Relaxed structures: BaCuGaP2

A uniaxial stress strained BaCuGaP2 along [100]. Positive strain is tensile. The atoms and the rest of the lattice relaxed, so that the only stress is the imposed one.

BaCuGaP2 (I-4m2), -1% uniaxial strain along [100], relaxed in PBEsol (Quantum ESPRESSO) (doubtful):
{"group": "Imm2", "cell": {"a": 3.854, "b": 3.901, "c": 13.054}, "sites": [["Ba", "2a", 0, 0, 0.5], ["Cu", "2b", 0, 0.5, 0.7504], ["Ga", "2b", 0, 0.5, 0.2496], ["P", "2a", 0, 0, 0.1387], ["P", "2a", 0, 0, 0.8614]]}

BaCuGaP2 (I-4m2), -0.5% uniaxial strain along [100], relaxed in PBEsol (Quantum ESPRESSO) (doubtful):
{"group": "Imm2", "cell": {"a": 3.874, "b": 3.895, "c": 13.022}, "sites": [["Ba", "2a", 0, 0, 0.5], ["Cu", "2b", 0, 0.5, 0.7502], ["Ga", "2b", 0, 0.5, 0.2498], ["P", "2a", 0, 0, 0.1386], ["P", "2a", 0, 0, 0.8614]]}

BaCuGaP2 (I-4m2), +0.5% uniaxial strain along [100], relaxed in PBEsol (Quantum ESPRESSO) (doubtful):
{"group": "Imm2", "cell": {"a": 3.889, "b": 3.912, "c": 12.984}, "sites": [["Ba", "2b", 0, 0.5, 0.5], ["Cu", "2a", 0, 0, 0.7502], ["Ga", "2a", 0, 0, 0.2498], ["P", "2b", 0, 0.5, 0.1387], ["P", "2b", 0, 0.5, 0.8613]]}

BaCuGaP2 (I-4m2), +1% uniaxial strain along [100], relaxed in PBEsol (Quantum ESPRESSO) (doubtful):
{"group": "Imm2", "cell": {"a": 3.886, "b": 3.932, "c": 12.964}, "sites": [["Ba", "2a", 0, 0, 0.5], ["Cu", "2b", 0, 0.5, 0.7503], ["Ga", "2b", 0, 0.5, 0.2497], ["P", "2a", 0, 0, 0.1388], ["P", "2a", 0, 0, 0.8613]]}

BaCuGaP2 (I-4m2), +1% uniaxial strain along [100], other dimensions held, relaxed in PBEsol (Quantum ESPRESSO) (doubtful):
{"group": "Imm2", "cell": {"a": 3.893, "b": 3.932, "c": 13.01}, "sites": [["Ba", "2a", 0, 0, 0.5], ["Cu", "2b", 0, 0.5, 0.7502], ["Ga", "2b", 0, 0.5, 0.2497], ["P", "2a", 0, 0, 0.139], ["P", "2a", 0, 0, 0.861]]}
